Relaxed structures from a DFT study of these cases:
- a C vacancy with N in place of Si beside it near the interface of SiO2 on the polar faces of 4H-SiC
- a C vacancy near the interface of SiO2 on the polar faces of 4H-SiC

They can include metastable forms and reference structures, such as a clean host or a free molecule. Learned potentials proposed many of the starting structures, and made any amorphous part.

A periodic cell (C90H8NO63Si119, charge +3), relaxed in r2SCAN:
281
Lattice="11.0972 0 0 -0.4268 11.089 0 -0.8096 0.6209 25.9901" pbc="T T T"
C 4.054 4.624 0.508
C 4.922 1.622 0.646
C 3.165 7.616 0.629
C 7.952 1.031 0.734
C 0.962 5.289 0.724
C 6.152 6.852 0.706
C 8.268 9.017 0.704
C 10.841 0.102 0.762
C 1.876 2.373 0.76
C 10.001 3.039 0.786
C 7.021 3.878 0.784
C 9.179 6.053 0.813
C 0.176 8.279 0.805
C 5.295 9.803 0.787
C 2.308 10.55 0.756
Si 3.617 2.889 1.221
Si 2.749 5.847 1.161
Si 6.581 2.163 1.341
Si 5.727 5.121 1.29
Si 4.869 8.073 1.33
Si 1.889 8.809 1.334
Si 7.023 10.311 1.261
Si 1.447 0.65 1.368
Si 0.591 3.567 1.377
Si 8.726 4.304 1.387
Si -0.233 6.58 1.436
Si 7.842 7.316 1.351
Si 9.972 9.492 1.37
Si 4.022 11.032 1.351
Si 9.623 1.353 1.489
C 2.744 5.833 3.134
C 6.583 2.14 3.243
C 3.609 2.887 3.166
C 5.721 5.101 3.205
C 7.867 7.308 3.245
C 4.871 8.059 3.228
C 1.895 8.793 3.235
C 7.024 10.301 3.197
C 4.024 11.023 3.245
C 1.454 0.658 3.261
C 9.588 1.378 3.336
C 0.606 3.599 3.268
C 8.723 4.346 3.272
C -0.231 6.56 3.296
C 9.989 9.511 3.263
Si 6.159 0.417 3.848
Si 3.169 1.167 3.838
Si 5.297 3.378 3.83
Si 2.329 4.116 3.808
Si 4.442 6.327 3.826
Si 1.489 7.061 3.846
Si 6.582 8.564 3.836
Si 0.196 1.885 3.913
Si 8.286 2.622 3.884
Si 10.432 4.834 3.889
Si 7.428 5.584 3.855
Si 9.573 7.795 3.885
Si 3.595 9.292 3.855
Si 0.607 10.014 3.87
Si 8.715 10.741 3.893
C 2.329 4.117 5.738
C 6.154 0.408 5.765
C 3.166 1.16 5.759
C 0.182 1.888 5.802
C 8.279 2.624 5.79
C 5.299 3.372 5.756
C 10.426 4.838 5.784
C 7.434 5.587 5.766
C 4.455 6.326 5.756
C 1.486 7.058 5.755
C 9.576 7.798 5.779
C 6.582 8.564 5.755
C 3.596 9.285 5.767
C 0.609 10.016 5.778
C 8.712 10.749 5.79
Si 6.566 2.13 6.348
Si 1.459 0.654 6.39
Si 9.562 1.385 6.387
Si 3.592 2.881 6.351
Si 0.625 3.619 6.373
Si 8.713 4.354 6.38
Si 5.734 5.093 6.377
Si 2.757 5.833 6.381
Si -0.225 6.569 6.368
Si 7.858 7.325 6.365
Si 4.88 8.056 6.374
Si 1.892 8.782 6.382
Si 9.999 9.521 6.395
Si 7.008 10.279 6.4
Si 4.016 11.009 6.355
C 1.451 0.66 8.294
C 9.548 1.394 8.284
C 6.54 2.113 8.296
C 3.583 2.877 8.29
C 0.635 3.624 8.263
C 8.717 4.344 8.293
C 5.744 5.077 8.311
C 2.761 5.827 8.295
C -0.221 6.571 8.257
C 7.853 7.335 8.253
C 4.884 8.055 8.284
C 1.892 8.779 8.286
C 9.995 9.53 8.292
C 7.001 10.3 8.327
C 4.002 10.992 8.291
Si 4.827 1.624 8.795
Si 9.154 6.12 8.829
Si 7.843 0.952 8.943
Si 1.876 2.385 8.913
Si 10.044 3.102 8.852
Si 7.006 3.803 8.883
Si 4.03 4.594 8.923
Si 1.049 5.341 8.913
Si 6.165 6.823 8.902
Si 3.183 7.556 8.921
Si 0.181 8.293 8.903
Si 8.283 9.054 8.912
Si 5.299 9.776 8.923
Si 2.287 10.502 8.904
Si -0.693 11.258 8.908
C 10.076 3.098 10.722
C 9.148 6.136 10.684
C 1.884 2.386 10.822
C 6.993 3.594 10.85
C 4.059 4.54 10.831
C 1.059 5.342 10.832
C 6.172 6.792 10.799
C 3.196 7.555 10.835
C 0.173 8.298 10.801
C 8.258 9.099 10.813
C 5.285 9.828 10.83
C 2.276 10.517 10.796
C -0.719 11.279 10.809
C 7.763 1.137 10.935
Si 8.821 4.372 11.122
Si 1.43 0.669 11.428
Si 5.776 5.04 11.434
Si -0.252 6.568 11.418
Si 7.867 7.323 11.415
Si 1.879 8.779 11.438
Si 9.992 9.547 11.419
Si 9.614 1.468 11.507
Si 3.536 2.871 11.518
Si 0.622 3.634 11.48
Si 2.769 5.831 11.479
Si 4.896 8.049 11.492
Si 6.979 10.339 11.486
Si 3.937 10.962 11.49
N 6.984 2.297 11.553
C 8.74 4.363 12.836
C 6.667 2.204 13.048
C 1.474 0.681 13.276
C 5.829 5.104 13.269
C -0.281 6.547 13.316
C 7.905 7.287 13.304
C 1.879 8.801 13.305
C 10.015 9.57 13.28
C 7.026 10.288 13.346
C 3.602 2.901 13.441
C 0.568 3.631 13.418
C 2.794 5.86 13.375
C 4.928 8.063 13.423
C 4.023 11.003 13.376
C 9.591 1.467 13.453
Si 7.644 5.469 13.824
Si 6.193 0.462 13.863
Si 8.413 2.916 13.893
Si 5.375 3.429 13.871
Si 10.217 4.825 13.886
Si 4.563 6.306 13.948
Si 1.428 7.08 13.929
Si 9.601 7.833 13.878
Si 0.616 10.049 13.914
Si 3.164 1.142 13.983
Si 0.248 1.883 14.037
Si 6.669 8.536 14.005
Si 8.738 10.784 13.961
Si 2.248 4.21 14.066
Si 3.556 9.208 14.051
C 8.73 4.436 15.163
O 6.127 0.746 15.445
H 1.265 7.147 15.374
O 5.601 3.573 15.493
O 4.849 6.122 15.548
O 9.551 7.963 15.498
O 0.668 10.221 15.548
O 2.972 1.011 15.6
O 7.015 8.584 15.62
O 8.744 10.544 15.578
O 0.463 1.674 15.677
O 1.974 4.472 15.661
O 3.328 8.955 15.652
Si 8.516 9.035 16.173
Si 1.547 0.539 16.264
H 8.699 4.435 16.25
Si 5.24 4.836 16.484
Si 6.254 0.845 17.075
Si 2.442 5.108 17.106
O 2.519 6.721 17.058
Si 3.092 8.241 17.129
H 10.474 1.841 17.202
O 7.504 1.835 17.3
O 3.912 4.466 17.315
O 6.326 5.208 17.601
O 6.069 10.429 17.648
O 4.923 1.516 17.716
O 8.841 9.007 17.72
O 4.562 8.205 17.762
O 1.254 11.492 17.849
O 10.039 1.521 18
O 2.069 9.075 18.053
O 1.547 4.595 18.337
Si 8.635 2.178 18.413
O 8.777 3.801 18.509
Si 5.628 9.127 18.541
O 8.995 6.513 18.681
Si 8.435 8.016 18.939
O 6.821 8.114 18.933
Si 1.494 10.298 18.964
Si 4.572 2.244 19.14
Si 5.919 5.053 19.217
O 3.004 2.611 19.265
O 5.498 3.514 19.418
Si 8.743 5.11 19.477
H 4.863 5.982 19.607
Si 1.902 3.71 19.674
O 0.08 10.013 19.67
O 8.143 1.471 19.782
O 4.968 9.658 19.893
O 7.255 5.274 20.097
O 0.535 3.016 20.193
O 2.555 10.626 20.155
O 4.974 1.194 20.284
O 9.044 8.608 20.294
O 9.823 4.898 20.648
Si 4.106 10.78 20.645
Si -1.002 9.709 20.838
O 2.451 4.661 20.891
Si 8.67 1.186 21.285
Si -0.507 3.621 21.297
O 9.263 11.013 21.311
O 9.52 2.501 21.722
O 1.057 6.712 21.76
O -0.235 9.04 22.097
O 7.361 0.945 22.227
Si 1.657 5.261 22.181
O 4.556 10.649 22.194
O 0.418 4.229 22.504
Si 0.191 7.644 22.762
Si 5.631 11.514 23.063
O 9.962 6.798 23.207
O 2.532 5.522 23.52
O 5.205 1.543 23.832
O 8.82 4.459 24.107
O 1.131 7.915 24.064
O 4.111 3.692 24.23
O 9.748 2.021 24.316
O 5.088 5.976 24.327
O 3.937 8.172 24.276
O 6.684 8.228 24.29
O 2.396 10.114 24.34
O 8.709 10.357 24.339
O 6.157 10.642 24.311
O -0.007 11.227 24.334
O 2.604 1.586 24.373
Si 9.584 5.874 24.464
Si 3.681 5.17 24.602
Si 4.066 2.192 24.739
Si 5.321 7.503 24.818
Si 2.439 8.555 24.759
Si 7.312 9.659 24.83
Si 1.493 11.312 24.894
Si 9.624 11.615 24.877
Si 8.785 3.114 25.038
O 7.428 2.135 25.334
O -0.104 5.661 25.296
O 8.553 6.761 25.368
H 0.982 3.008 25.654
H 6.243 4.487 25.678
H -0.655 8.85 25.7
H 4.454 10.432 25.683

A periodic cell (C90H8NO63Si119, charge +4, net moment 1 μB), relaxed in r2SCAN:
281
Lattice="11.0972 0 0 -0.4268 11.089 0 -0.8096 0.6209 25.9901" pbc="T T T"
C 4.045 4.626 0.509
C 4.919 1.624 0.648
C 3.167 7.62 0.626
C 7.95 1.031 0.729
C 0.943 5.273 0.704
C 6.162 6.85 0.705
C 8.274 9.02 0.701
C 10.843 0.103 0.758
C 1.874 2.376 0.759
C 9.997 3.031 0.779
C 7.014 3.875 0.78
C 9.191 6.032 0.782
C 0.183 8.283 0.801
C 5.296 9.806 0.784
C 2.31 10.555 0.755
Si 3.615 2.891 1.228
Si 2.755 5.864 1.175
Si 6.574 2.161 1.345
Si 5.724 5.124 1.297
Si 4.872 8.08 1.335
Si 1.897 8.822 1.34
Si 7.02 10.316 1.264
Si 1.447 0.652 1.371
Si 0.579 3.554 1.386
Si 8.721 4.288 1.388
Si 7.839 7.339 1.363
Si 9.972 9.502 1.376
Si 4.022 11.037 1.355
Si 9.62 1.348 1.492
Si -0.227 6.612 1.456
C 2.739 5.837 3.133
C 6.581 2.141 3.243
C 3.607 2.89 3.168
C 5.718 5.102 3.206
C 7.871 7.309 3.244
C 4.871 8.06 3.228
C 1.895 8.798 3.236
C 7.024 10.303 3.196
C 4.024 11.025 3.247
C 1.454 0.662 3.261
C 9.586 1.38 3.335
C 0.603 3.603 3.267
C 8.722 4.348 3.267
C -0.234 6.564 3.295
C 9.99 9.515 3.263
Si 3.169 1.169 3.845
Si 5.296 3.379 3.837
Si 2.328 4.117 3.814
Si 4.443 6.33 3.833
Si 6.58 8.569 3.842
Si 6.158 0.419 3.855
Si 0.194 1.886 3.918
Si 8.283 2.623 3.889
Si 10.428 4.833 3.893
Si 7.425 5.584 3.86
Si 1.492 7.069 3.855
Si 9.571 7.806 3.896
Si 3.596 9.298 3.862
Si 0.608 10.021 3.877
Si 8.714 10.745 3.899
C 2.327 4.12 5.738
C 6.153 0.411 5.768
C 3.164 1.163 5.761
C 0.18 1.892 5.803
C 8.277 2.627 5.791
C 5.297 3.375 5.758
C 10.424 4.842 5.783
C 7.433 5.59 5.766
C 4.453 6.328 5.757
C 1.484 7.061 5.756
C 9.575 7.801 5.781
C 6.581 8.566 5.755
C 3.595 9.288 5.769
C 0.608 10.02 5.78
C 8.71 10.752 5.791
Si 1.458 0.658 6.395
Si 9.561 1.389 6.392
Si 6.563 2.133 6.356
Si 3.59 2.883 6.358
Si 0.624 3.622 6.376
Si 8.711 4.356 6.384
Si 5.733 5.095 6.382
Si 2.755 5.835 6.386
Si -0.227 6.572 6.373
Si 7.856 7.327 6.37
Si 4.878 8.059 6.379
Si 1.891 8.787 6.388
Si 9.998 9.526 6.401
Si 7.007 10.282 6.406
Si 4.014 11.013 6.363
C 1.448 0.663 8.296
C 9.546 1.397 8.285
C 6.537 2.117 8.302
C 3.581 2.881 8.292
C 0.634 3.628 8.264
C 8.718 4.348 8.295
C 5.744 5.08 8.316
C 2.76 5.831 8.296
C -0.222 6.575 8.258
C 7.851 7.338 8.255
C 4.883 8.057 8.286
C 1.891 8.782 8.288
C 9.993 9.534 8.294
C 6.999 10.304 8.329
C 4 10.996 8.293
Si 4.822 1.627 8.812
Si 9.154 6.126 8.831
Si 7.842 0.955 8.945
Si 1.875 2.388 8.916
Si 10.044 3.104 8.853
Si 7.009 3.806 8.884
Si 4.028 4.597 8.927
Si 1.049 5.345 8.916
Si 6.164 6.827 8.907
Si 3.181 7.559 8.925
Si 0.18 8.297 8.907
Si 8.281 9.058 8.917
Si 5.297 9.779 8.927
Si 2.285 10.506 8.908
Si -0.695 11.262 8.912
C 10.075 3.1 10.722
C 9.147 6.142 10.684
C 1.882 2.39 10.823
C 4.058 4.544 10.833
C 1.058 5.346 10.834
C 6.171 6.794 10.803
C 3.194 7.559 10.837
C 0.17 8.303 10.802
C 8.256 9.102 10.815
C 5.283 9.831 10.832
C 2.272 10.521 10.797
C -0.723 11.283 10.811
C 7.757 1.143 10.937
C 6.981 3.585 10.865
Si 8.837 4.382 11.124
Si 1.427 0.672 11.432
Si 5.77 5.048 11.445
Si -0.252 6.575 11.421
Si 7.864 7.328 11.421
Si 1.875 8.783 11.443
Si 9.989 9.55 11.424
Si 9.613 1.472 11.513
Si 3.531 2.877 11.521
Si 0.623 3.639 11.484
Si 2.766 5.837 11.485
Si 4.893 8.052 11.499
Si 6.976 10.34 11.492
Si 3.934 10.958 11.494
N 6.983 2.305 11.556
C 8.722 4.365 12.834
C 6.655 2.203 13.036
C 1.469 0.685 13.278
C 5.823 5.111 13.276
C -0.287 6.551 13.317
C 7.901 7.292 13.307
C 1.873 8.805 13.308
C 10.012 9.575 13.282
C 7.023 10.291 13.349
C 3.599 2.904 13.442
C 0.56 3.635 13.419
C 2.789 5.864 13.379
C 4.924 8.067 13.428
C 4.018 11.007 13.377
C 9.584 1.471 13.456
Si 7.635 5.478 13.829
Si 6.188 0.461 13.866
Si 8.415 2.921 13.899
Si 5.369 3.436 13.877
Si 10.213 4.831 13.888
Si 1.422 7.085 13.934
Si 9.596 7.838 13.883
Si 0.612 10.053 13.919
Si 3.159 1.146 13.986
Si 0.245 1.887 14.043
Si 4.556 6.312 13.957
Si 6.665 8.54 14.012
Si 8.733 10.786 13.966
Si 2.241 4.216 14.072
Si 3.55 9.211 14.056
C 8.729 4.444 15.161
O 6.126 0.757 15.444
H 1.256 7.15 15.379
O 5.601 3.579 15.495
O 9.548 7.968 15.501
O 2.97 1.014 15.602
O 4.846 6.125 15.554
O 7.013 8.588 15.624
O 0.663 10.227 15.551
O 8.74 10.548 15.582
O 0.462 1.681 15.68
O 1.965 4.477 15.664
O 3.321 8.957 15.654
H 8.702 4.436 16.249
Si 8.513 9.04 16.18
Si 1.544 0.545 16.268
Si 5.236 4.839 16.491
Si 6.253 0.85 17.077
Si 2.436 5.111 17.111
O 2.515 6.723 17.058
Si 3.087 8.244 17.134
H 10.492 1.866 17.238
O 7.505 1.838 17.298
O 3.905 4.465 17.315
O 6.321 5.21 17.607
O 6.065 10.434 17.647
O 4.924 1.525 17.717
O 8.841 9.015 17.725
O 4.557 8.21 17.765
O 1.252 11.498 17.851
O 10.039 1.525 18.016
O 2.059 9.077 18.055
O 1.543 4.598 18.343
Si 8.63 2.183 18.416
O 8.773 3.807 18.511
Si 5.625 9.131 18.54
O 8.992 6.518 18.683
Si 8.431 8.021 18.942
O 6.818 8.118 18.933
Si 1.489 10.302 18.965
Si 4.569 2.248 19.142
Si 5.914 5.059 19.224
O 3 2.611 19.268
O 5.49 3.521 19.428
Si 8.738 5.116 19.477
H 4.859 5.989 19.613
Si 1.899 3.709 19.676
O 0.073 10.022 19.669
O 8.132 1.479 19.785
O 4.968 9.661 19.895
O 7.252 5.279 20.102
O 0.532 3.019 20.202
O 2.55 10.626 20.157
O 4.97 1.196 20.286
O 9.038 8.613 20.3
Si 4.101 10.783 20.641
O 9.817 4.905 20.651
Si 10.088 9.72 20.833
O 2.449 4.658 20.899
Si 8.663 1.194 21.284
Si -0.516 3.626 21.296
O 9.256 11.02 21.316
O 9.512 2.509 21.729
O 1.061 6.719 21.759
O -0.238 9.054 22.097
O 7.358 0.95 22.237
Si 1.65 5.263 22.179
O 4.547 10.651 22.194
O 0.402 4.243 22.511
Si 0.196 7.659 22.748
Si 5.625 11.511 23.056
O 9.96 6.808 23.194
O 2.517 5.521 23.53
O 5.206 1.534 23.846
O 8.81 4.458 24.107
O 1.129 7.924 24.061
O 4.117 3.695 24.235
O 9.748 2.02 24.315
O 5.085 5.977 24.329
O 3.943 8.179 24.277
O 6.703 8.211 24.301
O 2.404 10.121 24.342
O 8.711 10.354 24.339
O 6.151 10.626 24.302
O -0.005 11.223 24.334
O 2.598 1.596 24.376
Si 9.577 5.868 24.426
Si 3.676 5.17 24.596
Si 4.065 2.194 24.737
Si 2.442 8.56 24.749
Si 5.324 7.503 24.812
Si 7.313 9.659 24.822
Si 1.496 11.317 24.889
Si 9.627 11.612 24.87
Si 8.777 3.104 25.031
O 7.423 2.129 25.332
O -0.125 5.72 25.305
O 8.574 6.764 25.378
H 0.982 3.01 25.653
H 6.234 4.482 25.674
H -0.648 8.85 25.696
H 4.456 10.435 25.68

A periodic cell (C90H8NO63Si119, charge -2, net moment 1 μB), relaxed in r2SCAN:
281
Lattice="11.0972 0 0 -0.4268 11.089 0 -0.8096 0.6209 25.9901" pbc="T T T"
C 4.067 4.637 0.494
C 4.942 1.637 0.643
C 3.176 7.628 0.611
C 7.967 1.044 0.734
C 1.896 2.384 0.747
C 0.979 5.303 0.714
C 6.165 6.861 0.689
C 8.28 9.032 0.692
C 2.327 10.563 0.747
C 10.856 0.116 0.754
C 10.021 3.054 0.773
C 7.04 3.891 0.772
C 9.19 6.067 0.807
C 0.189 8.291 0.785
C 5.312 9.819 0.771
Si 3.635 2.901 1.239
Si 2.761 5.856 1.166
Si 5.745 5.128 1.296
Si 7.861 7.322 1.346
Si 4.885 8.087 1.324
Si 1.901 8.82 1.335
Si 7.038 10.325 1.276
Si 1.468 0.664 1.374
Si 6.605 2.178 1.355
Si 0.615 3.581 1.375
Si 8.744 4.317 1.394
Si -0.217 6.587 1.427
Si 9.991 9.502 1.372
Si 4.044 11.046 1.364
Si 9.638 1.371 1.497
C 2.76 5.849 3.106
C 1.478 0.671 3.243
C 6.603 2.154 3.235
C 3.633 2.903 3.156
C 0.628 3.612 3.241
C 5.736 5.109 3.191
C 7.886 7.321 3.221
C 4.889 8.073 3.197
C 1.913 8.807 3.214
C 10.01 9.523 3.246
C 7.041 10.317 3.19
C 4.047 11.04 3.235
C 9.609 1.394 3.327
C 8.744 4.353 3.261
C -0.211 6.574 3.274
Si 2.349 4.132 3.818
Si 4.457 6.344 3.819
Si 1.508 7.075 3.849
Si 6.6 8.571 3.832
Si 6.181 0.441 3.882
Si 3.193 1.183 3.859
Si 0.225 1.901 3.915
Si 8.297 2.631 3.917
Si 5.322 3.381 3.868
Si 10.459 4.845 3.887
Si 7.448 5.596 3.854
Si 9.593 7.806 3.885
Si 3.616 9.306 3.857
Si 0.631 10.03 3.877
Si 8.738 10.753 3.897
C 3.194 1.177 5.739
C 2.353 4.136 5.702
C 7.455 5.599 5.733
C 4.464 6.349 5.712
C 1.507 7.079 5.738
C 6.602 8.564 5.721
C 3.619 9.3 5.732
C 6.182 0.429 5.773
C 0.224 1.904 5.776
C 8.292 2.627 5.798
C 5.328 3.375 5.764
C 10.463 4.853 5.754
C 9.598 7.81 5.761
C 0.636 10.033 5.764
C 8.74 10.757 5.767
Si 1.505 0.675 6.406
Si 9.608 1.402 6.378
Si 3.62 2.891 6.426
Si 0.665 3.635 6.385
Si 8.75 4.367 6.366
Si 5.735 5.114 6.354
Si 2.776 5.841 6.385
Si -0.199 6.581 6.373
Si 7.877 7.328 6.364
Si 4.894 8.073 6.371
Si 1.926 8.805 6.394
Si 10.027 9.536 6.399
Si 7.026 10.276 6.388
Si 4.041 11.038 6.394
Si 6.566 2.131 6.513
C 9.661 1.385 8.231
C 3.551 2.949 8.227
C 8.785 4.399 8.224
C 5.742 5.129 8.215
C -0.187 6.593 8.244
C 7.881 7.335 8.236
C 4.011 10.88 8.21
C 1.506 0.673 8.287
C 0.653 3.632 8.259
C 2.786 5.857 8.28
C 4.912 8.071 8.265
C 1.918 8.806 8.28
C 10.032 9.537 8.278
C 7.047 10.272 8.258
C 6.729 2.157 8.407
Si 10.063 3.115 8.842
Si 7.056 3.933 8.781
Si 9.194 6.127 8.829
Si 7.984 0.887 8.855
Si 1.977 2.405 8.912
Si 4.056 4.554 8.898
Si 1.08 5.345 8.904
Si 6.176 6.833 8.891
Si 3.206 7.576 8.912
Si 0.221 8.308 8.9
Si 8.316 9.046 8.902
Si 5.327 9.823 8.913
Si 2.367 10.554 8.916
Si -0.617 11.268 8.907
Si 6.418 2.098 10.481
C 6.964 3.877 10.621
C 7.863 0.907 10.744
C 10.054 3.096 10.706
C 9.164 6.106 10.678
C 1.939 2.406 10.835
C 4.062 4.578 10.826
C 1.065 5.342 10.816
C 6.169 6.832 10.793
C 3.205 7.567 10.821
C 0.205 8.303 10.789
C 8.299 9.05 10.796
C 5.309 9.825 10.823
C 2.349 10.549 10.811
C -0.676 11.285 10.8
N 4.845 1.644 11.07
Si 8.712 4.325 11.116
Si 1.474 0.685 11.414
Si 5.777 5.076 11.415
Si -0.249 6.559 11.394
Si 7.889 7.299 11.392
Si 1.914 8.812 11.418
Si 10.017 9.551 11.398
Si 7.019 10.304 11.44
Si 9.544 1.443 11.451
Si 3.64 2.875 11.521
Si 0.621 3.616 11.454
Si 2.784 5.828 11.45
Si 4.907 8.081 11.461
Si 4.039 11.05 11.503
C 8.718 4.315 12.841
C 1.479 0.681 13.277
C 5.822 5.073 13.31
C -0.279 6.534 13.29
C 7.909 7.273 13.287
C 1.887 8.801 13.297
C 10.022 9.559 13.272
C 7.027 10.286 13.329
C 9.58 1.454 13.423
C 0.573 3.63 13.416
C 2.792 5.857 13.361
C 4.923 8.065 13.405
C 4.026 10.991 13.421
C 3.595 2.922 13.483
C 6.648 2.159 13.742
Si 10.189 4.79 13.85
Si 7.648 5.436 13.82
Si 9.603 7.813 13.848
Si 8.309 2.857 13.924
Si 4.561 6.307 13.93
Si 1.427 7.071 13.882
Si 0.622 10.048 13.887
Si 8.727 10.784 13.93
Si 6.188 0.451 14.032
Si 3.171 1.156 13.974
Si 0.214 1.877 13.981
Si 5.382 3.382 14.044
Si 2.264 4.189 14.047
Si 6.67 8.536 13.953
Si 3.566 9.234 14.036
C 8.773 4.459 15.167
H 1.264 7.143 15.329
O 9.549 7.948 15.488
O 0.672 10.213 15.544
O 2.946 1.042 15.613
O 4.747 6.253 15.582
O 6.989 8.548 15.596
O 8.736 10.514 15.573
O 0.405 1.661 15.657
O 5.383 3.716 15.684
O 2.023 4.489 15.681
O 3.318 8.946 15.661
O 5.574 11.233 15.651
Si 8.48 8.999 16.123
Si 1.516 0.557 16.215
H 8.786 4.552 16.25
Si 5.132 5.02 16.57
H 10.354 1.713 17.048
Si 6.186 0.651 17.147
Si 2.357 5.173 17.114
O 2.349 6.792 17.127
Si 3.059 8.258 17.11
O 7.396 1.717 17.296
O 3.849 4.713 17.517
O 4.85 1.392 17.73
O 6.241 5.369 17.701
O 8.703 8.933 17.706
O 1.618 0.439 17.828
O 4.515 8.153 17.81
O 9.978 1.526 17.923
O 6.07 10.384 18.003
O 2.105 9.146 18.081
Si 8.555 2.124 18.341
O 1.452 4.577 18.329
O 8.66 3.748 18.49
O 8.912 6.456 18.698
Si 5.536 9.025 18.695
Si 8.354 7.963 18.94
Si 1.46 10.355 18.934
Si 4.555 2.187 19.108
O 6.746 8.036 19.117
O 2.998 2.605 19.257
Si 5.863 5.025 19.274
O 5.502 3.451 19.356
Si 8.671 5.041 19.464
Si 1.877 3.693 19.632
O 0.045 10.017 19.635
O 8.142 1.441 19.758
H 4.819 5.876 19.836
O 4.765 9.491 20.031
O 0.54 2.962 20.194
O 7.216 5.187 20.16
O 2.464 10.707 20.186
O 4.965 1.144 20.272
O 9.046 8.558 20.266
O 9.799 4.83 20.6
Si 4.024 10.761 20.677
Si 10.077 9.677 20.798
O 2.424 4.641 20.865
Si 8.653 1.153 21.253
Si -0.518 3.577 21.27
O 9.226 10.963 21.293
O 9.522 2.451 21.712
O 1.047 6.691 21.741
O -0.235 9.021 22.059
O 7.337 0.931 22.193
Si 1.645 5.238 22.162
O 4.492 10.691 22.23
O 0.397 4.212 22.475
Si 0.196 7.636 22.746
Si 5.615 11.53 23.061
O 9.966 6.796 23.193
O 2.527 5.5 23.495
O 5.233 1.584 23.835
O 1.153 7.918 24.026
O 8.84 4.458 24.087
O 4.111 3.704 24.216
O 9.772 2.038 24.309
O 5.076 5.996 24.293
O 3.942 8.189 24.257
O 6.681 8.25 24.271
O 2.385 10.118 24.319
O 8.71 10.385 24.324
O 6.162 10.65 24.287
O 0.005 11.246 24.326
O 2.634 1.583 24.357
Si 9.594 5.876 24.466
Si 3.677 5.179 24.603
Si 4.083 2.211 24.756
Si 5.325 7.515 24.816
Si 2.446 8.564 24.759
Si 7.318 9.677 24.833
Si 1.506 11.323 24.901
Si 9.638 11.633 24.886
Si 8.805 3.124 25.044
O 7.454 2.141 25.32
O -0.085 5.673 25.269
O 8.546 6.756 25.344
H 1.012 3.017 25.642
H 6.263 4.496 25.668
H -0.643 8.867 25.68
H 4.473 10.456 25.669
